Relaxed structures from a DFT study of interstitial F in In4AsP3 (P-43m)

They can include metastable forms and reference structures, such as a clean host or a free molecule. Learned potentials proposed many of the starting structures, and made any amorphous part.

A periodic cell (As6FIn24P18, charge -1), relaxed in r2SCAN+rVV10:
49
Lattice="-5.9341 -5.9341 5.9341 -5.9341 5.9341 5.9341 -5.9341 0 -11.8683" pbc="T T T"
In -7.419 1.451 -7.447
P -8.854 -3.015 -6.04
As -11.823 -0.044 -5.957
P -8.881 2.95 -5.987
As -5.945 -0.069 -5.915
In -10.333 1.514 -4.466
In -13.326 4.424 -4.465
In -10.249 -4.375 -4.368
In -7.484 -1.614 -4.378
In -4.41 1.446 -4.436
P -11.922 -3 -2.996
F -8.87 -2.971 -3.009
P -2.918 -0.03 -2.979
P -8.869 0.052 -3
P -11.85 2.941 -2.995
In -7.503 -4.372 -1.624
In -10.255 -1.612 -1.617
In -13.328 1.434 -1.556
In -4.358 -1.545 -1.521
In -7.409 1.516 -1.534
In -10.354 4.381 -1.501
As -11.793 -0.075 -0.072
P -8.879 -3.004 0.048
As -17.724 0.02 0.017
As -5.913 -0.04 -0.043
P -8.866 2.938 -0.003
In -13.327 -1.546 1.453
In -7.407 -1.538 1.5
In -10.326 1.446 1.467
In -4.404 1.477 1.459
In -7.393 4.424 1.466
P -11.824 -2.987 2.938
P -5.896 -3.002 2.933
P -14.813 -0.12 2.944
P -2.945 -0.022 2.922
P -11.757 2.934 2.942
P -5.902 2.943 2.93
P -8.857 -0.026 2.954
In -7.382 -4.47 4.408
In -10.348 -1.508 4.406
In -4.382 -1.545 4.375
In -7.391 1.475 4.406
P -8.884 -3.003 5.873
As -11.889 0.02 5.853
P -8.847 2.931 5.925
In -7.447 -1.546 7.392
In -10.352 1.465 7.385
P -8.891 -0.032 8.847
In -10.355 -1.509 10.335

A periodic cell (As6FIn24P18, charge +1), relaxed in r2SCAN+rVV10:
49
Lattice="-5.9341 -5.9341 5.9341 -5.9341 5.9341 5.9341 -5.9341 0 -11.8683" pbc="T T T"
In -7.455 -1.477 -10.308
P -8.903 0.038 -8.852
In -7.603 1.524 -7.237
P -8.85 -2.886 -5.938
As -11.881 0.007 -5.915
As -5.918 0.035 -5.928
P -9.008 3.046 -5.813
In -9.941 -4.844 -4.824
In -7.381 -1.475 -4.387
In -10.412 1.498 -4.375
F -11.715 -3.829 -3.803
P -8.873 0.031 -2.97
P -2.931 0.023 -2.937
P -5.884 2.939 -2.937
P -11.874 2.998 -2.95
P -12.219 -2.653 -2.656
In -7.389 -4.377 -1.485
In -10.257 -1.453 -1.455
In -4.398 -1.49 -1.502
In -7.433 1.53 -1.484
In -13.353 1.554 -1.507
In -10.374 4.429 -1.49
P -8.874 -2.966 0.03
As -11.887 -0.006 -0.004
As -5.933 -0.006 -0.013
P -8.904 2.984 0.009
In -10.324 -4.436 1.527
In -7.458 -1.448 1.521
In -10.356 1.504 1.499
In -4.426 1.482 1.492
In -7.443 4.448 1.513
In -13.306 -1.548 1.56
P -5.96 2.919 2.918
P -5.961 -2.913 2.963
P -14.75 -0.036 3.037
P -8.915 0.027 2.993
P -11.827 2.979 2.969
In -7.427 -4.364 4.441
In -10.347 -1.502 4.444
In -4.454 -1.494 4.427
In -4.474 4.361 4.36
In -7.45 1.527 4.453
As -11.864 0.003 5.937
As -5.976 5.859 5.858
P -8.896 -2.947 5.975
P -8.891 3 5.962
In -10.418 1.575 7.425
In -7.613 -1.312 7.452
P -9.018 0.122 8.974

A periodic cell (As6FIn24P18, atomic moments summing to 0.5 μB), relaxed in r2SCAN+rVV10:
49
Lattice="-5.9341 -5.9341 5.9341 -5.9341 5.9341 5.9341 -5.9341 0 -11.8683" pbc="T T T"
In -7.427 -1.499 -10.335
P -8.884 0.013 -8.882
In -10.358 -1.497 -7.431
In -7.505 1.503 -7.339
P -8.848 -2.934 -5.955
As -11.863 -0.011 -5.901
As -5.926 0.003 -5.915
P -8.963 2.958 -5.842
In -10.114 -4.745 -4.772
In -7.424 -1.493 -4.391
In -10.404 1.506 -4.367
F -11.794 -3.722 -4.138
P -5.923 -2.922 -2.918
P -8.883 0.025 -2.946
P -2.945 0.022 -2.949
P -11.876 2.979 -2.936
P -12.32 -2.438 -2.41
In -7.431 -4.4 -1.497
In -4.395 -1.48 -1.483
In -13.355 1.505 -1.509
In -7.426 1.531 -1.484
In -10.361 4.428 -1.493
In -10.279 -1.415 -1.398
P -8.879 -2.963 0.04
As -5.929 0 0.001
P -8.891 2.989 0.018
As -11.852 0.07 0.081
In -10.353 -4.424 1.527
In -13.344 -1.527 1.518
In -7.449 -1.463 1.533
In -4.409 1.486 1.494
In -7.426 4.446 1.524
In -10.356 1.573 1.565
P -5.94 2.908 2.926
P -11.843 -2.964 2.989
P -5.958 -2.921 2.99
P -14.809 -0.015 2.991
P -8.908 0.028 2.994
In -4.39 4.324 4.343
In -7.41 -4.409 4.461
In -10.346 -1.498 4.452
In -7.429 1.507 4.461
As -5.943 5.769 5.796
As -11.87 0.018 5.939
P -8.885 -2.96 5.961
P -8.895 2.978 5.957
In -7.525 -1.414 7.463
In -10.413 1.574 7.453
P -8.986 0.09 8.915

A periodic cell (As6FIn24P18, charge +1), relaxed in r2SCAN+rVV10:
49
Lattice="-5.9341 -5.9341 5.9341 -5.9341 5.9341 5.9341 -5.9341 0 -11.8683" pbc="T T T"
P -8.871 -0.074 -8.858
In -7.447 1.422 -7.4
P -8.953 -3.114 -6.039
As -11.846 -0.053 -5.934
As -5.913 -0.041 -5.898
P -8.861 2.963 -5.942
In -7.429 -1.716 -4.604
In -10.4 1.567 -4.496
In -10.378 -4.496 -4.433
In -4.391 1.461 -4.402
P -9.178 -0.364 -3.271
P -11.946 -3.083 -3.003
P -11.862 2.959 -2.961
P -2.954 0.004 -2.912
F -8.03 0.278 -2.177
In -13.353 1.426 -1.575
In -7.428 -4.446 -1.503
In -10.506 -1.676 -1.484
In -16.266 -1.516 -1.512
In -4.424 -1.53 -1.524
In -10.349 4.43 -1.522
In -6.982 1.924 -1.08
P -8.907 -2.995 -0.01
As -11.841 -0.007 -0.005
As -5.829 -0.042 0.104
P -8.919 3.025 0.069
In -13.375 -1.487 1.503
In -7.467 -1.527 1.5
In -10.337 1.476 1.533
In -4.335 1.487 1.589
In -7.427 4.462 1.579
P -5.956 -3.005 2.934
P -11.776 -2.892 2.925
P -14.823 -0.007 2.973
P -8.833 0.026 2.971
P -11.877 2.947 2.953
P -5.898 2.954 2.972
In -4.453 -1.567 4.393
In -10.28 -1.455 4.424
In -7.388 1.51 4.45
In -7.412 -4.438 4.458
P -8.903 -2.993 5.926
As -11.869 -0.034 5.927
P -8.911 2.935 5.922
As -5.935 5.878 5.927
In -7.451 -1.548 7.423
In -10.37 1.476 7.424
In -7.452 4.388 7.425
P -8.9 -0.041 8.858

A periodic cell (As6FIn24P18, charge +1), relaxed in r2SCAN+rVV10:
49
Lattice="-5.9341 -5.9341 5.9341 -5.9341 5.9341 5.9341 -5.9341 0 -11.8683" pbc="T T T"
In -7.452 -1.52 -10.342
In -7.671 1.486 -7.251
P -8.875 -2.931 -5.979
As -5.957 0.005 -5.962
P -9.044 3.007 -5.826
In -9.951 -4.872 -4.853
In -7.413 -1.516 -4.417
In -10.436 1.456 -4.386
In -4.413 1.453 -4.44
F -11.418 -4.037 -3.393
P -8.907 -0.018 -2.982
P -2.958 -0.033 -2.978
P -5.895 2.889 -2.96
P -11.893 2.955 -2.966
P -12.211 -2.715 -2.627
In -7.422 -4.418 -1.523
In -4.421 -1.521 -1.511
In -13.377 1.503 -1.542
In -7.46 1.492 -1.511
In -10.393 4.417 -1.532
In -10.306 -1.444 -1.424
P -8.906 -3.004 -0.005
As -11.907 0.005 0.023
As -5.958 -0.036 -0.027
P -8.93 2.957 -0.028
In -13.305 -1.61 1.531
In -7.461 -1.517 1.495
In -10.362 1.503 1.504
In -4.448 1.46 1.468
In -7.457 4.402 1.48
P -5.951 -2.978 2.934
P -5.969 2.897 2.904
P -14.744 -0.092 2.98
P -8.918 -0.019 2.955
P -2.984 0 2.966
P -11.856 2.96 2.959
In -4.493 4.347 4.348
In -7.459 -4.411 4.384
In -10.373 -1.522 4.411
In -4.467 -1.526 4.383
In -7.468 1.491 4.416
As -5.994 5.859 5.84
P -8.926 -2.999 5.914
As -11.883 -0.024 5.915
As -5.957 -0.03 5.913
P -8.904 2.959 5.936
In -7.55 -1.457 7.383
In -10.388 1.501 7.411
P -8.961 0.004 8.913

A periodic cell (As6FIn24P18, atomic moments summing to 0.5 μB), relaxed in r2SCAN+rVV10:
49
Lattice="-5.9341 -5.9341 5.9341 -5.9341 5.9341 5.9341 -5.9341 0 -11.8683" pbc="T T T"
P -8.877 -0.075 -8.828
In -7.456 1.422 -7.381
P -8.895 -3.1 -6.022
As -5.911 -0.03 -5.88
P -8.87 2.986 -5.941
As -11.861 5.906 -5.924
In -7.441 -1.634 -4.516
In -10.405 1.597 -4.487
In -10.362 -4.443 -4.424
In -13.329 -1.543 -4.442
P -9.425 -0.479 -3.505
P -11.946 -3.088 -2.953
P -11.874 2.97 -2.954
P -2.956 -0.008 -2.942
F -7.823 0.002 -2.07
In -13.366 1.417 -1.58
In -7.432 -4.441 -1.506
In -10.43 -1.621 -1.513
In -16.28 -1.5 -1.511
In -4.443 -1.5 -1.507
In -10.357 4.438 -1.509
In -7.089 1.75 -1.185
P -8.883 -2.973 -0.005
As -11.838 -0.015 -0.025
P -8.904 2.994 0.031
As -5.764 0 0.164
In -10.318 -4.438 1.525
In -13.358 -1.485 1.506
In -7.426 -1.5 1.495
In -10.359 1.495 1.509
In -7.421 4.444 1.54
In -4.299 1.527 1.633
P -11.805 -2.922 2.949
P -8.884 0.004 2.942
P -5.947 -2.994 2.957
P -14.826 -0.008 2.969
P -11.869 2.953 2.967
P -5.916 2.968 2.981
In -7.424 -4.448 4.442
In -4.449 -1.566 4.449
In -10.303 -1.482 4.435
In -7.449 1.504 4.405
P -8.874 -2.982 5.936
As -11.858 -0.014 5.93
As -5.951 0.005 5.896
P -8.906 2.959 5.92
In -10.355 1.503 7.434
In -7.45 4.41 7.438
P -8.898 -0.051 8.842

A periodic cell (As12FIn48P36, charge -1), relaxed in r2SCAN+rVV10:
97
Lattice="5.9341 11.8683 5.9341 5.9341 5.9341 -11.8683 -5.9341 11.8683 -5.9341" pbc="T T T"
As 0.041 17.839 -17.759
P 2.965 17.723 -14.833
In 4.348 19.39 -13.452
In 4.431 13.373 -13.37
In 1.499 16.267 -13.372
As 5.94 11.865 -11.86
P 2.97 14.826 -11.858
As 0.004 17.805 -11.873
As 5.892 17.839 -11.909
As 5.923 23.731 -11.876
P 2.96 20.767 -11.788
In 4.402 10.365 -10.367
In 1.507 13.375 -10.357
In -1.503 16.303 -10.363
In 4.433 16.318 -10.378
In 7.422 19.29 -10.378
In 1.497 19.304 -10.33
In 4.425 22.235 -10.339
P 0.005 8.902 -8.902
P 5.854 8.899 -8.897
P 2.962 11.875 -8.896
P 8.9 11.951 -8.9
P 0.009 14.841 -8.908
P 5.921 14.85 -8.904
P 2.962 17.787 -8.89
P 8.9 17.807 -8.9
P 5.939 20.764 -8.898
P 2.955 23.743 -8.892
P 5.919 26.692 -8.904
In 7.515 10.289 -7.518
In -1.5 13.37 -7.47
In 4.396 7.438 -7.434
In 1.504 10.369 -7.435
In 4.449 13.363 -7.436
In 1.49 16.307 -7.418
In 7.442 16.296 -7.446
In 4.422 19.305 -7.447
In 10.376 19.289 -7.425
In 1.498 22.225 -7.441
In 7.44 22.226 -7.446
In 4.415 25.242 -7.437
As 5.972 11.831 -5.973
P -2.964 14.832 -6.013
P 2.963 2.968 -5.927
As -0.002 5.933 -5.93
P 2.959 8.907 -5.922
As -0.006 11.87 -5.927
P 2.978 14.83 -5.949
P 8.899 14.849 -5.918
As -0.041 17.764 -5.893
As 5.935 17.802 -5.935
P 2.962 20.76 -5.937
P 8.896 20.764 -5.944
As 5.934 23.734 -5.936
In 1.51 7.442 -4.423
In -1.507 10.335 -4.432
In 4.449 10.373 -4.441
In 1.537 13.371 -4.433
In 7.424 13.361 -4.447
In 4.424 16.292 -4.434
In 10.375 16.318 -4.438
In 1.486 19.295 -4.442
In 7.442 19.307 -4.429
In 4.425 22.219 -4.438
In -4.349 13.456 -4.348
In -1.585 16.221 -4.349
P -2.968 5.935 -2.967
P 2.97 5.939 -2.97
P 0.007 8.892 -2.962
P 5.917 8.895 -2.953
P 2.977 11.854 -2.969
F -2.966 14.848 -2.971
P 0.08 14.834 -2.969
P 5.929 14.827 -2.971
P 2.975 17.809 -2.976
P 8.889 17.789 -2.963
P 0.014 20.783 -2.968
P 2.97 23.723 -2.977
In 1.501 4.43 -1.528
In 4.431 7.428 -1.483
In 1.489 10.384 -1.5
In 4.421 13.371 -1.509
In 1.529 16.302 -1.505
In 7.429 16.285 -1.508
In -1.506 19.345 -1.505
In 4.43 19.308 -1.515
In 1.495 22.252 -1.491
P 2.962 8.916 -0.011
As 5.931 11.867 0.004
P 2.969 14.829 0.009
P 2.963 20.759 -0.012
In 1.502 7.476 1.504
In 4.421 10.361 1.51
In 7.438 13.373 1.511
In 4.422 16.292 1.508
In 1.498 19.305 1.499
P 5.923 14.83 2.965

A periodic cell (As12FIn48P36, charge +1), relaxed in r2SCAN+rVV10:
97
Lattice="5.9341 11.8683 5.9341 5.9341 5.9341 -11.8683 -5.9341 11.8683 -5.9341" pbc="T T T"
In 1.499 19.31 -16.294
In 1.499 16.282 -13.417
In 4.41 25.254 -13.379
P 2.919 14.724 -11.973
P 2.982 8.912 -11.858
As 0.013 17.756 -11.855
As 5.912 17.802 -11.86
P 2.982 20.783 -11.874
In 4.429 16.129 -10.537
In 4.444 10.366 -10.352
In 1.491 13.329 -10.372
In 7.441 13.388 -10.358
In -1.546 16.283 -10.366
In 1.449 19.387 -10.421
In 4.41 22.271 -10.366
P 2.668 17.457 -9.203
P 0.008 8.909 -8.884
P 5.94 8.895 -8.888
P 2.968 11.862 -8.898
P -0.095 14.736 -8.941
P 5.915 14.851 -8.905
P 6.003 20.85 -8.935
P 2.957 23.764 -8.912
P 5.918 26.693 -8.921
P 3.016 5.918 -8.849
F 3.809 18.105 -8.116
In 7.438 16.327 -7.468
In 1.504 22.27 -7.46
In 4.458 7.439 -7.409
In 1.515 10.364 -7.423
In 7.44 10.374 -7.449
In -1.56 13.337 -7.403
In 4.42 13.373 -7.448
In 1.341 16.144 -7.427
In 7.521 22.292 -7.447
In 4.425 25.248 -7.441
In 4.851 19.755 -7.017
As 0.001 5.931 -5.935
P -2.968 8.907 -5.936
P 2.978 8.893 -5.927
As 0.006 11.869 -5.924
As 5.929 11.867 -5.939
P -2.978 14.843 -5.923
P 2.966 14.85 -5.949
P 8.878 14.851 -5.95
As 0 17.804 -5.943
As 11.859 17.803 -5.931
P 2.931 20.846 -5.867
As 5.917 23.707 -5.948
As 6.041 17.813 -5.826
In 1.508 7.44 -4.431
In -1.507 10.363 -4.43
In 4.421 10.37 -4.429
In 1.512 13.384 -4.428
In 7.423 13.393 -4.445
In -1.516 16.305 -4.425
In 4.401 16.325 -4.427
In 10.349 16.296 -4.44
In 1.51 19.283 -4.41
In 7.536 19.33 -4.33
In 4.418 22.287 -4.347
P -0.003 2.971 -2.968
P 2.962 5.932 -2.965
P 0.011 8.911 -2.976
P 5.929 8.914 -2.951
P -2.97 11.867 -2.973
P 2.965 11.872 -2.97
P -0.005 14.837 -2.975
P 5.92 14.85 -2.986
P -0.011 20.755 -2.981
P 2.964 17.803 -2.943
P 2.914 23.741 -2.933
In -1.467 7.397 -1.566
In 1.503 4.428 -1.506
In 4.412 7.439 -1.51
In 1.504 10.375 -1.511
In -1.513 13.373 -1.523
In 4.426 13.38 -1.524
In 1.492 16.288 -1.507
In 7.428 16.295 -1.514
In 4.433 19.316 -1.496
In 1.473 22.209 -1.499
As 0.011 5.936 0.009
P 2.96 8.906 -0.006
As 5.925 11.875 -0.004
P 2.951 14.815 -0.013
P 8.883 14.825 -0.012
As -0.006 17.81 -0.012
In 4.428 10.357 1.493
In 1.52 13.347 1.51
In 7.428 13.38 1.505
In 4.43 16.267 1.473
In 1.504 19.316 1.491
P 2.998 17.805 2.91
P 2.963 5.941 2.965
P 2.987 11.87 2.964
In 4.433 13.387 4.431

A periodic cell (As6FIn24P18, charge -1), relaxed in r2SCAN+rVV10:
49
Lattice="-5.9341 -5.9341 5.9341 -5.9341 5.9341 5.9341 -5.9341 0 -11.8683" pbc="T T T"
P -8.821 -0.04 -8.967
In -7.404 1.473 -7.472
In -10.422 4.342 -7.366
As -11.839 -5.841 -5.952
P -8.858 -2.952 -5.955
As -11.846 -0.101 -5.946
As -5.894 0.007 -5.928
P -8.787 2.969 -5.949
In -10.428 1.594 -4.544
In -13.256 4.34 -4.543
In -10.325 -4.38 -4.439
In -13.376 -1.519 -4.405
In -7.431 -1.48 -4.431
P -11.836 -2.958 -2.956
P -8.924 0.047 -3.032
P -2.927 -0.001 -2.973
P -14.854 -0.042 -2.929
P -11.847 2.958 -2.907
In -7.426 -4.416 -1.534
In -10.322 -1.472 -1.529
In -4.427 -1.503 -1.53
In -13.365 1.475 -1.506
In -7.443 1.5 -1.549
In -10.337 4.429 -1.502
P -8.877 -2.952 -0.017
As -11.822 0.011 0.008
As -5.927 0.012 -0.038
P -8.876 2.964 -0.015
In -10.321 -4.419 1.505
In -13.313 -1.507 1.508
In -7.431 -1.474 1.491
In -10.305 1.498 1.522
In -4.383 1.47 1.48
In -7.412 4.433 1.465
P -5.915 -2.951 2.923
P -14.817 -0.001 2.944
P -11.853 2.972 2.932
P -5.901 2.958 2.875
P -11.822 -2.964 2.978
P -8.822 0.046 3.002
In -7.417 -4.376 4.405
In -10.311 -1.476 4.407
In -4.375 -1.509 4.374
In -7.321 1.596 4.515
P -8.892 -2.959 5.924
As -11.852 0.012 5.899
P -8.964 2.961 5.925
F -5.914 2.969 5.914
In -10.347 1.472 7.453

A periodic cell (As6FIn24P18, charge -1), relaxed in r2SCAN+rVV10:
49
Lattice="-5.9341 -5.9341 5.9341 -5.9341 5.9341 5.9341 -5.9341 0 -11.8683" pbc="T T T"
As -5.957 0.014 -11.821
In -7.441 -1.49 -10.287
In -10.391 -1.477 -7.398
In -7.503 1.52 -7.405
P -8.931 -2.938 -5.895
As -11.893 0.03 -5.88
As -6.043 0.018 -5.878
P -8.943 2.99 -5.903
In -10.395 -4.395 -4.402
In -13.396 -1.48 -4.366
In -10.403 1.557 -4.367
In -7.468 -1.522 -4.345
P -5.994 -2.991 -2.862
P -11.894 -2.95 -2.908
P -14.832 0.03 -2.891
P -8.934 0.025 -2.938
P -3.006 0.025 -2.855
P -11.851 3.033 -2.873
P -5.947 2.972 -2.931
In -10.386 -1.456 -1.463
In -7.456 1.505 -1.474
In -13.367 1.557 -1.453
In -7.547 -4.515 -1.351
In -4.456 -1.511 -1.449
In -10.281 4.541 -1.355
As -5.947 0.018 0.048
F -8.865 5.911 0.043
P -8.939 -2.884 0.058
As -11.899 0.018 0.058
P -8.932 2.888 0.058
In -10.359 -4.451 1.504
In -13.398 -1.509 1.544
In -7.56 4.545 1.455
In -7.461 -1.465 1.56
In -10.409 1.512 1.597
In -4.485 1.56 1.56
P -14.862 0.023 2.934
P -5.96 -2.953 3.014
P -8.91 0.021 3.034
P -3.017 0.025 2.989
P -6.003 3.039 2.978
In -7.467 -4.414 4.494
In -10.359 -1.511 4.464
In -7.445 1.552 4.468
In -4.465 4.446 4.454
P -8.912 -2.948 6
As -11.78 0.018 5.994
P -8.896 2.998 5.997
In -10.337 1.537 7.506

A periodic cell (As6FIn24P18, charge +1), relaxed in r2SCAN+rVV10:
49
Lattice="-5.9341 -5.9341 5.9341 -5.9341 5.9341 5.9341 -5.9341 0 -11.8683" pbc="T T T"
In -7.458 -1.511 -10.341
P -8.897 0.006 -8.889
In -7.446 1.545 -7.435
P -8.962 -3.025 -5.96
As -6.018 -0.091 -5.969
P -8.928 3 -5.979
In -7.525 -1.582 -4.478
In -10.407 1.566 -4.502
In -10.391 -4.465 -4.43
In -4.84 1.064 -3.999
P -8.866 0.109 -3.1
P -11.856 -2.965 -2.976
P -11.871 2.974 -2.962
P -2.921 -0.053 -2.89
P -5.981 2.997 -2.91
In -10.39 -1.312 -1.714
In -13.379 1.505 -1.516
In -7.492 1.523 -1.475
In -10.34 4.42 -1.519
In -4.403 -1.572 -1.448
P -8.655 -2.655 -0.357
As -11.871 -0.016 -0.017
As -5.95 -0.018 -0.021
P -8.927 2.964 0.008
F -9.896 -3.687 0.209
In -13.393 -1.53 1.468
In -10.362 1.484 1.48
In -4.447 1.484 1.521
In -7.453 4.401 1.49
In -7.419 -1.467 1.588
P -11.816 3.009 2.895
P -5.942 -2.98 2.981
P -14.824 -0.005 2.954
P -8.933 0.005 2.986
P -5.952 2.96 2.958
In -13.255 1.49 4.292
In -4.432 -1.498 4.424
In -7.449 1.508 4.429
In -7.442 -4.394 4.477
In -10.361 -1.504 4.466
As -11.897 0.007 5.941
As -5.956 -0.016 5.923
As -5.961 5.908 5.932
P -8.932 -2.975 5.959
P -8.899 2.926 5.977
In -7.455 -1.518 7.443
In -10.376 1.487 7.458
P -8.901 -0.003 8.893
In -10.383 -1.485 10.324

A periodic cell (As6FIn24P18, charge +1), relaxed in HSE06:
49
Lattice="-5.9341 -5.9341 5.9341 -5.9341 5.9341 5.9341 -5.9341 0 -11.8683" pbc="T T T"
P -8.873 -0.074 -8.857
In -7.455 1.428 -7.407
P -8.938 -3.102 -6.029
As -5.922 -0.038 -5.905
P -8.866 2.959 -5.933
In -7.419 -1.713 -4.593
In -10.41 1.558 -4.499
In -10.374 -4.493 -4.44
P -9.187 -0.371 -3.277
P -11.943 -3.088 -3.003
P -11.856 2.951 -2.96
P -2.954 0.004 -2.925
F -8.046 0.279 -2.189
In -13.357 1.429 -1.572
In -7.431 -4.451 -1.502
In -10.506 -1.688 -1.491
In -16.268 -1.52 -1.511
In -4.419 -1.522 -1.523
In -10.348 4.43 -1.521
In -6.999 1.924 -1.088
P -8.903 -2.994 -0.009
As -11.844 -0.02 -0.016
As -5.827 -0.026 0.1
P -8.912 3.027 0.071
In -10.33 -4.468 1.527
In -13.372 -1.491 1.509
In -7.459 -1.518 1.5
In -10.338 1.472 1.522
In -4.331 1.487 1.594
In -7.418 4.463 1.58
P -5.957 -3.001 2.937
P -11.775 -2.895 2.939
P -14.826 -0.01 2.968
P -8.844 0.02 2.967
P -11.866 2.935 2.963
P -5.899 2.951 2.976
In -4.448 -1.569 4.395
In -10.278 -1.456 4.432
In -7.401 1.511 4.441
In -7.418 -4.435 4.451
P -8.897 -2.993 5.933
As -5.925 -0.055 5.922
As -11.86 -0.024 5.934
P -8.905 2.941 5.925
As -5.938 5.88 5.925
In -7.448 -1.548 7.429
In -10.358 1.486 7.433
In -7.446 4.389 7.433
P -8.897 -0.044 8.864

A periodic cell (As6FIn24P18, charge -1), relaxed in HSE06:
49
Lattice="-5.9341 -5.9341 5.9341 -5.9341 5.9341 5.9341 -5.9341 0 -11.8683" pbc="T T T"
In -7.42 1.455 -7.456
P -8.862 -3.006 -6.039
As -11.825 -0.04 -5.961
P -8.878 2.94 -5.981
As -5.939 -0.063 -5.927
In -10.333 1.51 -4.459
In -13.325 4.418 -4.46
In -10.252 -4.38 -4.378
In -7.481 -1.613 -4.379
In -4.411 1.451 -4.44
P -11.915 -3.003 -2.997
F -8.869 -2.978 -3.004
P -8.871 0.047 -2.997
P -2.92 -0.03 -2.983
P -11.847 2.94 -2.995
In -7.491 -4.379 -1.615
In -10.26 -1.61 -1.612
In -13.333 1.448 -1.554
In -4.364 -1.544 -1.529
In -7.409 1.509 -1.535
In -10.348 4.388 -1.513
As -11.806 -0.063 -0.065
P -8.878 -3.004 0.046
As -17.735 0.006 0.002
As -5.908 -0.038 -0.038
P -8.865 2.94 -0.015
In -13.332 -1.545 1.455
In -7.411 -1.539 1.499
In -10.32 1.452 1.464
In -4.403 1.481 1.467
In -7.397 4.416 1.468
P -11.831 -2.993 2.936
P -5.902 -3.003 2.934
P -14.806 -0.108 2.94
P -2.945 -0.026 2.923
P -11.758 2.929 2.938
P -5.902 2.945 2.935
P -8.858 -0.027 2.952
In -7.394 -4.463 4.41
In -10.347 -1.517 4.4
In -4.39 -1.544 4.371
In -7.396 1.479 4.404
P -8.886 -2.996 5.884
As -11.872 0.007 5.868
P -8.849 2.939 5.921
In -7.438 -1.544 7.4
In -10.343 1.471 7.393
P -8.885 -0.032 8.851
In -10.342 -1.518 10.336

A periodic cell (As6FIn24P18, net moment 1 μB), relaxed in HSE06:
49
Lattice="-5.9341 -5.9341 5.9341 -5.9341 5.9341 5.9341 -5.9341 0 -11.8683" pbc="T T T"
In -7.42 1.459 -7.452
P -8.865 -3.005 -6.046
As -11.829 -0.04 -5.963
P -8.877 2.934 -5.977
As -5.935 -0.063 -5.919
In -10.332 1.507 -4.455
In -10.241 -4.363 -4.371
In -7.484 -1.613 -4.38
In -4.404 1.458 -4.434
In -13.333 4.415 -4.44
P -11.922 -3.006 -3
F -8.868 -2.994 -3.002
P -8.872 0.036 -2.996
P -2.913 -0.035 -2.972
P -11.842 2.935 -2.993
In -7.497 -4.366 -1.62
In -10.259 -1.613 -1.613
In -13.339 1.456 -1.561
In -16.26 -1.526 -1.539
In -4.367 -1.539 -1.524
In -7.409 1.507 -1.537
In -10.354 4.385 -1.504
As -11.808 -0.065 -0.074
P -8.877 -3.006 0.048
As -17.743 -0.018 -0.004
As -5.908 -0.038 -0.034
P -8.864 2.933 -0.016
In -13.322 -1.55 1.449
In -7.412 -1.533 1.497
In -10.324 1.459 1.461
In -4.404 1.484 1.465
In -7.409 4.411 1.472
P -11.83 -2.998 2.937
P -5.9 -2.996 2.93
P -14.806 -0.13 2.937
P -8.86 -0.024 2.943
P -2.945 -0.024 2.929
P -11.754 2.931 2.941
P -5.903 2.943 2.935
In -7.389 -4.435 4.412
In -10.341 -1.516 4.387
In -4.395 -1.534 4.371
In -7.398 1.485 4.406
P -8.889 -2.993 5.886
As -11.868 -0.011 5.87
P -8.845 2.943 5.919
In -7.437 -1.538 7.397
In -10.345 1.488 7.387
P -8.887 -0.034 8.844

A periodic cell (As6FIn24P18, net moment 1 μB), relaxed in HSE06:
49
Lattice="-5.9341 -5.9341 5.9341 -5.9341 5.9341 5.9341 -5.9341 0 -11.8683" pbc="T T T"
In -7.427 -1.5 -10.337
P -8.886 0.008 -8.883
In -10.355 -1.499 -7.428
In -7.506 1.493 -7.333
P -8.838 -2.936 -5.957
As -11.864 -0.005 -5.908
As -5.92 0.002 -5.908
P -8.957 2.965 -5.849
In -10.118 -4.737 -4.763
In -7.424 -1.493 -4.389
In -10.397 1.506 -4.374
F -11.8 -3.716 -4.149
P -5.925 -2.925 -2.919
P -8.883 0.025 -2.943
P -2.943 0.019 -2.944
P -11.87 2.979 -2.939
P -12.328 -2.44 -2.408
In -7.43 -4.402 -1.494
In -4.398 -1.479 -1.482
In -13.35 1.503 -1.514
In -7.427 1.532 -1.484
In -10.362 4.428 -1.49
In -10.279 -1.419 -1.396
P -8.879 -2.965 0.042
As -5.935 -0.002 0.007
P -8.893 2.987 0.021
As -11.856 0.063 0.075
In -10.349 -4.427 1.532
In -13.343 -1.527 1.521
In -7.454 -1.466 1.539
In -4.408 1.484 1.493
In -7.429 4.447 1.522
In -10.359 1.568 1.563
P -5.94 2.913 2.921
P -11.842 -2.965 2.989
P -5.955 -2.92 2.991
P -14.803 -0.017 2.994
P -8.907 0.034 2.998
In -4.392 4.325 4.341
In -10.347 -1.495 4.448
In -7.412 -4.406 4.461
In -7.428 1.515 4.459
As -5.943 5.775 5.797
As -11.866 0.016 5.942
P -8.891 -2.956 5.956
P -8.896 2.982 5.956
In -7.525 -1.412 7.46
In -10.411 1.573 7.45
P -8.983 0.087 8.914

A periodic cell (As6FIn24P18, charge +1), relaxed in DD-RSH-CAM:
49
Lattice="-5.9341 -5.9341 5.9341 -5.9341 5.9341 5.9341 -5.9341 0 -11.8683" pbc="T T T"
P -8.877 -0.077 -8.859
In -7.464 1.43 -7.408
In -10.34 4.404 -7.445
P -8.93 -3.094 -6.021
As -5.922 -0.032 -5.905
P -8.871 2.955 -5.929
In -7.414 -1.7 -4.579
In -10.415 1.551 -4.494
In -10.367 -4.494 -4.446
In -13.367 4.393 -4.429
P -9.17 -0.355 -3.258
P -11.942 -3.094 -3.004
P -11.856 2.949 -2.952
P -2.95 0.004 -2.93
F -8.091 0.332 -2.217
In -13.361 1.425 -1.563
In -10.498 -1.697 -1.499
In -4.41 -1.523 -1.526
In -10.348 4.436 -1.521
In -7.023 1.921 -1.101
P -8.892 -2.991 -0.01
As -11.84 -0.029 -0.018
As -5.838 -0.03 0.08
P -8.917 3.027 0.074
In -10.32 -4.463 1.518
In -13.371 -1.494 1.511
In -7.448 -1.514 1.504
In -10.343 1.465 1.521
In -4.339 1.475 1.585
In -7.408 4.46 1.581
P -5.951 -3.001 2.938
P -11.779 -2.905 2.935
P -14.821 -0.009 2.97
P -8.847 0.015 2.967
P -11.861 2.933 2.965
P -5.9 2.94 2.974
In -7.422 -4.431 4.448
In -4.448 -1.57 4.403
In -10.283 -1.464 4.431
In -13.357 1.479 4.435
In -7.41 1.511 4.442
P -8.902 -2.996 5.934
As -5.93 -0.055 5.924
As -11.851 -0.025 5.938
P -8.899 2.946 5.929
As -5.936 5.883 5.921
In -7.449 -1.55 7.429
In -10.348 1.489 7.436
P -8.899 -0.048 8.869
